Relaxed point defects in AgZnInS3 (Cm)

Each is one defect in a periodic cell, named by the atoms that it adds and removes. Nearby atoms may have rearranged, and its site needn't be the most stable one. Unless it was free, the lattice is the bulk crystal's, which may come from another functional.

Zn in place of one S atom (Ag8In8S23Zn9, charge -3, atomic moments summing to 0.7 μB), loosely relaxed in r2SCAN:
48
Lattice="-2.4946 -7.9194 5.1853 -2.4946 7.9194 5.1853 -10.8257 0 -5.2002" pbc="T T T"
Zn -9.095 -0.006 -2.708
S -6.945 -0.014 -1.849
In -10.455 -1.737 -1.479
In -10.449 1.743 -1.492
In -4.086 -0.006 -1.187
Ag -6.733 -1.774 -0.015
Ag -6.723 1.762 -0.033
Ag -13.348 -4.263 0.116
Ag -13.337 4.263 0.117
S -9.205 -2.056 0.727
S -1.965 0.001 0.719
S -9.199 2.059 0.717
Zn -9.631 -4.101 1.775
Zn -2.817 -1.863 1.768
Zn -9.584 0.004 1.807
Zn -2.818 1.859 1.776
Zn -9.627 4.104 1.77
S -5.261 -1.957 2.111
S -11.943 0.005 2.12
S -5.262 1.949 2.108
S -11.957 -4.179 2.219
S -11.951 4.189 2.223
In -12.69 -2.098 3.321
In -12.686 2.108 3.323
In -5.988 -4.023 3.414
In -5.988 4.015 3.412
In -6.048 -0.003 3.466
S -8.413 -4.113 3.733
S -8.412 4.116 3.73
S -8.452 0.001 3.801
S -2.035 -2.174 3.912
S -2.028 2.177 3.914
Ag -2.493 0.002 5.109
Ag -8.935 -2.1 5.201
Ag -8.93 2.104 5.198
Ag -15.038 0.014 5.377
S -11.468 -2.067 5.478
S -11.465 2.074 5.482
S -5.011 -4.018 5.712
S -4.992 -0.001 5.692
S -5.005 4.014 5.706
Zn -12.393 0.005 6.062
Zn -5.499 -2.012 6.878
Zn -5.5 2.011 6.873
S -7.756 -1.897 7.41
S -7.755 1.892 7.409
S -4.265 -1.924 8.808
S -4.263 1.938 8.801

Zn in place of one Ag atom (Ag7In8S24Zn9, charge +1), relaxed in r2SCAN:
48
Lattice="-2.4946 -7.9194 5.1853 -2.4946 7.9194 5.1853 -10.8257 0 -5.2002" pbc="T T T"
S -9.561 0 -3.207
In -10.261 -1.992 -1.747
In -10.262 1.993 -1.748
S -6.024 0.001 -1.471
Ag -6.661 -2.006 -0.024
Ag -6.661 2.009 -0.023
S -9.159 -5.926 0.531
S -9.146 -1.961 0.464
S -2.313 -0.001 0.454
S -9.147 1.96 0.463
S -9.161 5.927 0.533
Zn -9.605 -3.918 1.705
Zn -2.926 -1.998 1.696
Zn -9.605 0 1.693
Zn -2.921 1.988 1.686
Zn -9.604 3.916 1.705
S -11.971 -3.925 2.147
S -5.267 -1.955 2.125
S -11.969 0.001 2.142
S -5.264 1.959 2.123
S -11.97 3.927 2.148
In -6.103 -7.917 3.451
In -6.078 -3.916 3.476
In -12.729 -1.959 3.499
In -6.086 0.004 3.468
In -12.731 1.96 3.498
In -6.076 3.92 3.475
S -8.496 -3.932 3.706
S -1.848 -1.983 3.71
S -8.506 0.001 3.703
S -1.849 1.991 3.706
S -8.494 3.935 3.705
Ag -2.514 -3.943 5.179
Ag -9.178 -1.968 5.178
Ag -2.508 0.007 5.169
Ag -9.177 1.972 5.178
Ag -2.509 3.95 5.181
S -4.983 -3.92 5.717
S -4.984 0.002 5.706
S -4.981 3.923 5.715
Zn -5.49 -1.948 6.913
Zn -12.117 0.001 6.882
Zn -5.491 1.95 6.912
S -7.813 -1.992 7.349
S -7.812 1.996 7.349
S -4.377 -1.894 8.984
S -4.379 1.898 8.984
Zn -4.968 0.001 10.234

Zn in place of one In atom (Ag8In7S24Zn9, charge -1), relaxed in r2SCAN:
48
Lattice="-2.4946 -7.9194 5.1853 -2.4946 7.9194 5.1853 -10.8257 0 -5.2002" pbc="T T T"
S -9.441 -0.001 -3.058
In -10.25 -1.975 -1.735
Zn -3.572 0.002 -1.713
In -10.251 1.974 -1.737
S -5.855 0.002 -1.504
Ag -6.629 -1.917 -0.057
Ag -6.63 1.921 -0.06
Ag -0.08 0.007 0.005
S -2.562 0.001 0.407
S -9.146 -5.938 0.502
S -9.132 -1.98 0.482
S -9.134 1.979 0.48
S -9.148 5.94 0.501
Zn -2.953 -1.928 1.649
Zn -2.957 1.928 1.648
Zn -9.594 -3.958 1.706
Zn -9.598 0 1.689
Zn -9.593 3.955 1.704
S -11.954 -3.954 2.13
S -11.951 0 2.138
S -11.953 3.954 2.13
S -5.301 -1.997 2.157
S -5.304 2.003 2.156
In -6.079 -4.023 3.453
In -12.752 -1.981 3.471
In -6.083 0.003 3.46
In -12.749 1.982 3.472
In -6.079 4.031 3.452
S -8.506 -3.932 3.718
S -1.845 -1.975 3.681
S -8.507 0.008 3.701
S -1.846 1.977 3.681
S -8.506 3.937 3.716
Ag -2.53 -3.951 5.164
Ag -9.134 -1.958 5.23
Ag -2.512 0.003 5.167
Ag -9.132 1.973 5.241
Ag -2.527 3.953 5.163
S -5.007 -3.949 5.699
S -4.991 0.002 5.692
S -5.007 3.951 5.699
Zn -5.512 -1.975 6.91
Zn -5.51 1.975 6.909
Zn -12.05 -0.002 6.955
S -7.81 -1.881 7.401
S -7.807 1.886 7.406
S -4.342 -1.971 8.903
S -4.339 1.976 8.902

In in place of one S atom (Ag8In9S23Zn8, charge +1), loosely relaxed in r2SCAN:
48
Lattice="-2.4946 -7.9194 5.1853 -2.4946 7.9194 5.1853 -10.8257 0 -5.2002" pbc="T T T"
S -9.795 0.001 -3.152
In -10.318 -1.986 -1.723
In -10.313 1.989 -1.722
In -3.557 -0.007 -1.499
In -6.375 0.016 -1.385
Ag -13.344 -4.009 0.049
Ag -13.345 4.012 0.047
Ag -6.762 -2.407 0.198
Ag -6.76 2.418 0.208
S -9.14 -5.998 0.48
S -9.172 -1.975 0.498
S -9.174 1.982 0.501
S -9.139 6.001 0.486
S -2.248 -0.001 0.618
Zn -9.625 -4.017 1.659
Zn -2.873 -1.941 1.727
Zn -9.611 0.002 1.746
Zn -2.872 1.94 1.729
Zn -9.628 4.021 1.663
S -5.254 -1.958 2.144
S -11.94 0 2.106
S -5.254 1.953 2.147
S -11.922 4 2.149
S -11.92 -3.995 2.151
In -5.957 -4.013 3.448
In -12.709 -1.986 3.41
In -12.71 1.99 3.404
In -5.958 4.011 3.449
In -6.09 -0.004 3.504
S -8.424 -4.023 3.63
S -8.424 4.021 3.632
S -8.509 0 3.736
S -1.882 -2.036 3.787
S -1.879 2.037 3.786
Ag -2.489 0.001 5.146
Ag -9.107 -2.061 5.163
Ag -9.103 2.059 5.168
S -4.982 -3.99 5.704
S -4.949 -0.001 5.684
S -4.982 3.987 5.704
Zn -12.57 0.006 6.629
Zn -5.431 -1.986 6.855
Zn -5.434 1.984 6.854
S -7.739 -1.937 7.325
S -7.742 1.931 7.328
S -4.285 -2.067 8.838
S -4.287 2.069 8.837
Ag -4.909 0.002 10.031

In in place of one S atom (Ag8In9S23Zn8, charge +3), loosely relaxed in r2SCAN:
48
Lattice="-2.4946 -7.9194 5.1853 -2.4946 7.9194 5.1853 -10.8257 0 -5.2002" pbc="T T T"
S -9.52 0.004 -3.033
In -10.315 -2.023 -1.743
In -10.315 2.031 -1.739
In -6.568 0.007 -0.822
Ag -13.26 -3.994 -0.061
Ag -13.268 3.997 -0.062
Ag -0.125 0.002 -0.047
Ag -6.79 -2.547 0.285
Ag -6.786 2.558 0.293
S -9.136 -5.928 0.451
S -9.184 -1.964 0.482
S -9.182 1.971 0.486
S -9.133 5.933 0.455
S -2.614 -0.003 0.623
Zn -9.667 -3.974 1.674
Zn -9.649 0.003 1.738
Zn -9.668 3.981 1.679
Zn -2.953 -2.053 1.758
Zn -2.95 2.048 1.754
S -11.964 -3.965 2.116
S -11.962 0.002 2.102
S -11.965 3.971 2.115
S -5.295 -1.989 2.187
S -5.291 1.984 2.189
In -12.755 -1.976 3.387
In -12.759 1.98 3.385
In -6.02 -4.008 3.511
In -6.108 -0.003 3.527
In -6.02 4.003 3.51
S -8.46 -4.013 3.63
S -8.46 4.01 3.634
S -8.52 -0.002 3.706
S -1.877 -1.971 3.752
S -1.877 1.976 3.751
Ag -9.154 -2.026 5.09
Ag -9.153 2.02 5.091
Ag -2.534 0.003 5.183
S -4.899 -4.009 5.681
S -4.98 -0.001 5.706
S -4.903 4.006 5.682
Zn -12.468 0.002 6.316
Zn -5.372 -2.047 6.813
Zn -5.375 2.043 6.814
S -7.745 -2.007 7.242
S -7.749 2.002 7.243
In -7.441 -0.003 8.601
S -4.35 -1.948 8.872
S -4.352 1.95 8.871

In in place of one S atom (Ag8In9S23Zn8, charge -1), relaxed in r2SCAN:
48
Lattice="-2.4946 -7.9194 5.1853 -2.4946 7.9194 5.1853 -10.8257 0 -5.2002" pbc="T T T"
S -9.534 0.01 -3.102
In -3.864 -0.031 -1.814
In -10.287 -1.917 -1.744
In -10.281 1.934 -1.737
In -6.535 0.029 -0.969
Ag -6.796 -2.367 0.337
Ag -6.811 2.431 0.357
S -9.273 -2.022 0.541
S -2.431 -0.014 0.464
S -9.282 2.056 0.555
Zn -9.648 -4.071 1.652
Zn -2.886 -1.896 1.696
Zn -9.605 0.011 1.725
Zn -2.875 1.868 1.698
Zn -9.652 4.11 1.668
S -11.955 -4.037 2.104
S -11.945 0.005 2.088
S -11.965 4.058 2.091
S -5.237 -2.04 2.273
S -5.238 2.013 2.265
In -12.709 -2.004 3.383
In -12.716 2.025 3.364
In -5.979 -4.097 3.489
In -6.104 -0.012 3.457
In -5.985 4.07 3.491
S -8.442 -4.155 3.626
S -8.446 4.15 3.639
S -1.864 -2.02 3.748
S -8.519 -0.008 3.731
S -1.863 2.007 3.751
Ag -2.493 -4.046 5.142
Ag -9.105 -2.163 5.09
Ag -2.503 -0.009 5.143
Ag -9.083 2.142 5.093
Ag -2.502 4.039 5.13
S -11.586 1.997 5.544
S -11.594 -1.945 5.573
S -4.944 -4.037 5.719
S -4.964 -0.01 5.657
S -4.949 4.009 5.72
Zn -5.414 -2.008 6.842
Zn -5.422 1.98 6.849
Zn -11.935 0.049 6.874
S -7.712 -2.003 7.231
S -7.718 1.964 7.241
S -4.291 -1.957 8.829
S -4.293 1.951 8.833
Ag -4.995 -0.006 10.315

In in place of one S atom (Ag8In9S23Zn8, charge -3), loosely relaxed in r2SCAN:
48
Lattice="-2.4946 -7.9194 5.1853 -2.4946 7.9194 5.1853 -10.8257 0 -5.2002" pbc="T T T"
In -9.665 -0.002 -3.618
S -6.85 0 -1.721
In -10.334 -1.777 -1.627
In -10.313 1.781 -1.627
In -4.186 -0.004 -1.118
Ag -6.703 -1.911 -0.039
Ag -6.696 1.912 -0.041
Ag -13.363 -4.183 0.21
Ag -13.356 4.164 0.209
S -9.172 -2.012 0.64
S -9.167 2.019 0.646
S -2.046 -0.002 0.779
Zn -9.622 -3.996 1.755
Zn -9.568 0.002 1.767
Zn -9.624 4.001 1.762
Zn -2.82 -1.923 1.851
Zn -2.816 1.917 1.854
S -5.254 -1.965 2.114
S -11.94 0.002 2.129
S -5.251 1.959 2.116
S -11.909 -4.018 2.235
S -11.911 4.024 2.24
In -5.987 -4.036 3.382
In -12.671 -2.017 3.392
In -12.668 2.021 3.394
In -5.986 4.028 3.385
In -6.049 -0.003 3.451
S -8.405 -4.022 3.711
S -8.404 4.026 3.715
S -8.451 -0.005 3.774
S -1.969 -2.181 3.946
S -1.954 2.172 3.945
Ag -2.47 -0.002 5.068
Ag -8.973 -2.056 5.226
Ag -8.959 2.049 5.22
S -11.487 -2.075 5.566
S -11.479 2.08 5.564
S -5.039 -4.041 5.681
S -4.983 -0.004 5.676
S -5.033 4.031 5.682
Zn -12.107 0.005 6.428
Zn -5.535 -2.03 6.796
Zn -5.532 2.023 6.799
S -7.772 -1.856 7.423
S -7.77 1.849 7.424
S -4.275 -2.153 8.723
S -4.274 2.141 8.727
Ag -5.108 -0.007 9.561

In in place of one S atom (Ag8In9S23Zn8, charge +2, atomic moments summing to 0.5 μB), loosely relaxed in r2SCAN:
48
Lattice="-2.4946 -7.9194 5.1853 -2.4946 7.9194 5.1853 -10.8257 0 -5.2002" pbc="T T T"
S -9.544 0.006 -3.102
In -10.302 -1.977 -1.757
In -10.3 1.987 -1.752
In -6.208 0.015 -1.136
Ag -13.266 3.998 -0.052
Ag -13.259 -3.999 -0.049
Ag -0.13 0.004 -0.035
Ag -6.779 -2.358 0.261
Ag -6.782 2.39 0.276
S -9.166 -5.922 0.445
S -9.201 -1.964 0.481
S -9.203 1.977 0.49
S -9.164 5.935 0.453
S -2.673 -0.002 0.612
Zn -9.669 -3.975 1.655
Zn -9.66 0.003 1.713
Zn -9.669 3.99 1.667
Zn -2.967 -2.036 1.779
Zn -2.966 2.03 1.778
S -11.976 -3.965 2.134
S -11.984 0.003 2.112
S -11.978 3.975 2.13
S -5.301 -2.022 2.235
S -5.302 2.016 2.238
In -12.768 -1.968 3.421
In -12.772 1.978 3.415
In -6.052 -4.039 3.512
In -6.134 -0.004 3.491
In -6.057 4.034 3.514
S -8.49 -4.073 3.646
S -8.547 -0.011 3.703
S -8.494 4.063 3.659
S -1.873 -1.975 3.764
S -1.872 1.976 3.763
Ag -9.202 -2.065 5.062
Ag -9.197 2.035 5.059
Ag -2.554 0.001 5.192
S -4.91 -4.04 5.681
S -5.01 -0.005 5.692
S -4.914 4.032 5.682
Zn -12.211 0.009 6.71
Zn -5.384 -2.072 6.791
Zn -5.391 2.06 6.786
S -7.758 -1.994 7.229
S -7.763 1.985 7.229
In -7.327 -0.005 8.593
S -4.381 -1.946 8.858
S -4.384 1.95 8.852

In in place of one S atom (Ag8In9S23Zn8, charge -2, atomic moments summing to 0.6 μB), loosely relaxed in r2SCAN:
48
Lattice="-2.4946 -7.9194 5.1853 -2.4946 7.9194 5.1853 -10.8257 0 -5.2002" pbc="T T T"
In -9.649 0.008 -3.794
S -7.083 -0.02 -1.734
In -10.292 -1.626 -1.511
In -10.316 1.629 -1.51
In -4.258 -0.001 -1.145
Ag -6.679 -1.897 -0.026
Ag -6.675 1.868 -0.042
Ag -13.319 -4.106 0.197
Ag -13.316 4.119 0.206
S -9.168 -2.014 0.702
S -2.14 0.004 0.734
S -9.166 2.006 0.693
Zn -9.627 -4.051 1.769
Zn -2.822 -1.943 1.818
Zn -9.585 -0.001 1.843
Zn -2.826 1.943 1.823
Zn -9.621 4.042 1.764
S -5.243 -1.972 2.123
S -11.955 0.002 2.144
S -5.247 1.965 2.117
S -11.917 -4.186 2.269
S -11.909 4.184 2.272
In -12.674 -2.085 3.348
In -5.984 -4.041 3.386
In -12.672 2.087 3.352
In -5.983 4.034 3.384
In -6.031 -0.002 3.459
S -8.405 -4.056 3.72
S -8.403 4.046 3.716
S -8.433 -0.001 3.814
S -1.902 -2.141 3.905
S -1.92 2.149 3.914
Ag -2.472 -0.002 5.09
Ag -8.948 -2.076 5.228
Ag -8.941 2.073 5.232
S -11.481 -2.077 5.529
S -11.478 2.073 5.533
S -5.002 -4.019 5.674
S -4.967 -0.002 5.683
S -5.002 4.019 5.672
Zn -11.975 -0.003 6.424
Zn -5.534 -2.028 6.795
Zn -5.529 2.026 6.795
S -7.769 -1.849 7.431
S -7.764 1.844 7.434
S -4.277 -2.135 8.74
S -4.275 2.138 8.74
Ag -5.274 0.002 9.461

In in place of one Ag atom (Ag7In9S24Zn8, charge +2), relaxed in r2SCAN:
48
Lattice="-2.4946 -7.9194 5.1853 -2.4946 7.9194 5.1853 -10.8257 0 -5.2002" pbc="T T T"
S -9.503 0 -3.108
In -10.274 -2.039 -1.697
In -10.272 2.039 -1.697
S -6.049 0.002 -1.456
Ag -6.668 -2.011 -0.014
Ag -6.669 2.013 -0.012
S -9.146 -5.923 0.53
S -9.14 -1.96 0.48
S -2.432 0.004 0.452
S -9.141 1.96 0.481
S -9.146 5.923 0.53
Zn -9.592 -3.918 1.707
Zn -2.97 -2.05 1.72
Zn -9.587 -0.001 1.705
Zn -2.965 2.048 1.719
Zn -9.592 3.918 1.707
S -11.957 -3.938 2.136
S -5.28 -1.956 2.127
S -11.959 0.001 2.12
S -5.28 1.958 2.127
S -11.957 3.94 2.136
In -6.103 -3.916 3.465
In -12.647 -1.962 3.481
In -6.099 0.002 3.468
In -12.648 1.964 3.481
In -6.101 3.92 3.463
S -8.513 -3.943 3.714
S -1.857 -1.963 3.705
S -8.513 0.002 3.72
S -1.856 1.968 3.707
S -8.51 3.945 3.713
Ag -2.522 -3.866 5.21
Ag -9.166 -1.973 5.178
Ag -2.524 0.003 5.176
Ag -9.165 1.978 5.178
Ag -2.521 3.871 5.211
S -4.983 -3.928 5.694
S -4.985 0.002 5.701
S -4.983 3.931 5.694
Zn -5.507 -1.959 6.854
Zn -12.047 0.001 6.863
Zn -5.508 1.962 6.855
S -7.802 -2 7.346
S -7.804 2.004 7.347
In -8.647 0.002 8.562
S -4.337 -2 8.933
S -4.338 2.003 8.933
In -4.965 0.001 10.26

In in place of one Ag atom (Ag7In9S24Zn8, charge +1, atomic moments summing to 0.7 μB), relaxed in r2SCAN:
48
Lattice="-2.4946 -7.9194 5.1853 -2.4946 7.9194 5.1853 -10.8257 0 -5.2002" pbc="T T T"
S -9.428 0.001 -2.954
In -10.259 -2.012 -1.672
In -10.261 2.014 -1.673
S -6.041 0 -1.487
Ag -6.681 -1.974 -0.008
Ag -6.679 1.972 -0.007
S -9.139 -5.937 0.496
S -9.145 -1.987 0.525
S -2.635 0.003 0.516
S -9.145 1.991 0.523
S -9.14 5.941 0.494
Zn -9.596 -3.966 1.715
Zn -2.996 -2.03 1.738
Zn -9.59 0.003 1.702
Zn -2.999 2.037 1.737
Zn -9.595 3.97 1.711
S -11.945 -3.981 2.125
S -11.942 0.002 2.114
S -11.945 3.984 2.124
S -5.315 -1.988 2.152
S -5.317 1.993 2.154
In -12.656 -1.984 3.437
In -12.655 1.989 3.439
In -6.109 -3.963 3.469
In -6.092 0.003 3.465
In -6.11 3.968 3.47
S -8.518 -3.975 3.724
S -1.852 -1.972 3.715
S -8.506 0 3.714
S -1.853 1.973 3.714
S -8.519 3.975 3.723
Ag -2.51 -3.93 5.192
Ag -9.155 -1.98 5.166
Ag -2.514 0 5.178
Ag -9.155 1.978 5.166
Ag -2.51 3.928 5.193
S -4.981 -3.964 5.683
S -4.982 0 5.689
S -4.981 3.968 5.684
Zn -5.468 -1.982 6.838
Zn -5.468 1.982 6.837
Zn -12.068 0.001 6.855
S -7.782 -1.979 7.332
S -7.781 1.983 7.331
In -8.634 0.003 8.595
S -4.288 -2.046 8.843
S -4.287 2.046 8.842
In -5.006 0 10.292

In in place of one Zn atom (Ag8In9S24Zn7, charge +1), loosely relaxed in r2SCAN:
48
Lattice="-2.4946 -7.9194 5.1853 -2.4946 7.9194 5.1853 -10.8257 0 -5.2002" pbc="T T T"
S -9.564 -0.003 -3.044
In -10.301 -2.024 -1.689
In -10.303 2.017 -1.689
S -5.931 -0.002 -1.356
Ag -6.681 -2.03 0.041
Ag -6.678 2.029 0.036
S -9.118 -5.856 0.424
S -9.118 5.849 0.418
S -9.15 -1.969 0.497
S -2.478 0 0.537
S -9.148 1.96 0.495
Zn -9.621 -3.913 1.717
Zn -2.96 -1.986 1.714
Zn -9.604 -0.005 1.711
Zn -2.961 1.986 1.714
Zn -9.613 3.902 1.714
S -11.958 -3.987 2.115
S -11.947 -0.002 2.121
S -11.953 3.98 2.117
S -5.295 -1.978 2.162
S -5.295 1.979 2.162
In -12.783 -1.99 3.375
In -12.779 1.985 3.378
In -6.078 -3.958 3.478
In -6.085 0.001 3.482
In -6.076 3.961 3.475
S -8.501 -3.99 3.697
S -1.879 -1.984 3.733
S -8.509 0.006 3.712
S -1.881 1.987 3.732
S -8.499 3.994 3.695
Ag -9.108 -1.992 5.142
Ag -2.531 -3.969 5.174
Ag -2.524 0.001 5.179
Ag -9.106 2.006 5.151
Ag -2.529 3.971 5.179
S -4.993 -3.968 5.7
S -4.99 0.001 5.7
S -4.994 3.968 5.699
Zn -5.453 -1.982 6.876
In -12.089 -0.006 6.897
Zn -5.45 1.983 6.877
S -7.791 -1.984 7.32
S -7.79 1.987 7.325
In -8.478 0 8.662
S -4.352 -1.988 8.889
S -4.348 1.987 8.889
Ag -5.021 0.002 10.304

In in place of one Zn atom (Ag8In9S24Zn7, charge -1), relaxed in r2SCAN:
48
Lattice="-2.4946 -7.9194 5.1853 -2.4946 7.9194 5.1853 -10.8257 0 -5.2002" pbc="T T T"
Ag -10.7 0.002 -5.013
S -9.264 0.003 -2.975
In -10.231 -1.905 -1.759
In -10.236 1.906 -1.755
In -3.566 -0.005 -1.572
S -5.967 -0.004 -1.17
Ag -6.743 2.051 0.049
Ag -6.744 -2.056 0.056
S -9.24 -5.614 0.336
S -9.253 5.625 0.351
S -9.206 -1.924 0.51
S -9.207 1.925 0.511
S -2.393 -0.002 0.599
Zn -9.74 -3.843 1.695
Zn -9.674 0 1.715
Zn -9.742 3.841 1.7
Zn -2.948 -1.977 1.758
Zn -2.948 1.975 1.757
S -12.062 -3.999 2.072
S -12.066 4.001 2.06
S -5.285 -2.016 2.175
S -12.016 0.002 2.189
S -5.287 2.011 2.17
In -12.857 -2.044 3.4
In -6.116 -0.002 3.405
In -12.861 2.051 3.396
In -6.111 -3.969 3.497
In -6.111 3.963 3.492
S -8.535 -3.988 3.662
S -1.831 -1.979 3.747
S -8.517 -0.003 3.697
S -1.835 1.977 3.749
S -8.535 3.986 3.663
Ag -2.558 -4.006 5.087
Ag -9.176 -2.063 5.15
Ag -2.571 4.009 5.076
Ag -2.53 -0.003 5.207
Ag -9.151 2.056 5.156
S -5.029 -0.001 5.646
S -5.017 -3.966 5.719
S -5.023 3.963 5.718
In -10.777 0.006 6.525
Zn -5.503 -1.966 6.867
Zn -5.501 1.963 6.866
S -7.808 -1.989 7.379
S -7.807 1.982 7.385
S -4.429 -1.9 8.874
S -4.431 1.902 8.875

One Ag vacancy (Ag15In16S48Zn16, charge -1), relaxed in r2SCAN:
95
Lattice="-4.9892 -7.9194 10.3706 4.9892 -7.9194 -10.3706 10.8257 -7.9194 5.2002" pbc="T T T"
In 5.575 -9.854 -6.943
S 9.813 -11.88 -6.657
Ag 9.134 -9.901 -5.196
S 6.642 -9.901 -4.687
Zn 12.902 -13.92 -3.483
Zn 6.196 -11.879 -3.481
Zn 6.204 -7.921 -3.486
S 10.539 -13.86 -3.013
S 3.855 -11.897 -3.008
S 3.857 -7.921 -3.016
In 9.742 -15.841 -1.707
In 2.989 -13.878 -1.698
In 9.744 -11.883 -1.695
In 3.065 -9.911 -1.71
In 3.064 -5.931 -1.71
S 13.982 -17.833 -1.453
S 7.325 -15.84 -1.471
S 13.981 -13.847 -1.452
S 7.321 -11.88 -1.479
S 7.317 -7.921 -1.48
Ag 13.319 -15.841 -0.006
Ag 6.649 -13.858 -0.011
Ag 6.656 -9.9 -0.01
Ag 6.656 -5.943 -0.01
S 10.825 -15.84 0.53
S 4.164 -13.865 0.508
S 10.825 -11.87 0.539
S 4.165 -9.902 0.513
S 4.165 -5.941 0.513
Zn 10.375 -17.825 1.727
Zn 3.66 -15.841 1.716
Zn 10.375 -13.857 1.727
Zn 3.708 -11.89 1.707
Zn 3.724 -7.921 1.717
Zn 3.708 -3.952 1.705
Zn 10.397 -9.891 1.78
S 1.327 -15.84 2.075
S 1.363 -11.886 2.142
S 1.363 -3.955 2.141
S 8.028 -17.822 2.169
S 8.027 -13.861 2.169
S 8.026 -9.897 2.164
S 1.374 -7.921 2.164
In 0.584 -13.907 3.428
In 7.247 -19.816 3.487
In 7.225 -15.842 3.478
In 7.247 -11.867 3.487
In 0.583 -9.918 3.466
In 7.288 -7.923 3.544
In 0.583 -5.923 3.466
S 11.472 -17.845 3.741
S 4.808 -15.839 3.713
S 11.472 -13.833 3.741
S 4.825 -11.879 3.714
S 4.849 -7.921 3.714
S 11.437 -21.961 3.787
S 11.437 -9.716 3.788
Ag 10.838 -19.925 5.118
Ag 10.835 -11.751 5.117
Ag 10.827 -15.839 5.175
Ag 4.145 -13.858 5.174
Ag 4.169 -9.894 5.18
Ag 4.169 -5.947 5.179
S 8.339 -19.814 5.71
S 8.332 -15.841 5.702
S 1.652 -13.86 5.684
S 8.338 -11.869 5.71
S 1.675 -9.9 5.696
S 8.442 -7.921 5.697
S 1.675 -5.941 5.695
Zn 7.886 -17.831 6.896
Zn 7.883 -13.853 6.896
Zn 1.206 -11.883 6.89
Zn 7.914 -9.844 6.886
Zn 1.212 -7.921 6.897
S 5.536 -17.823 7.348
S 5.535 -13.859 7.348
S -1.135 -11.864 7.364
S 5.55 -9.903 7.359
S -1.119 -7.92 7.354
In 4.75 -15.842 8.671
In 4.753 -11.879 8.676
In -2 -9.882 8.672
S 8.989 -17.813 8.907
S 8.988 -13.866 8.906
S 2.33 -11.881 8.892
Ag 8.326 -19.792 10.38
Ag 8.322 -15.839 10.381
Ag 8.326 -11.887 10.379
Ag 1.661 -9.903 10.361
S 5.829 -15.84 10.892
S 5.836 -11.892 10.909
S -0.824 -9.897 10.877
Zn 5.407 -13.87 12.15
S 3.036 -13.867 12.535
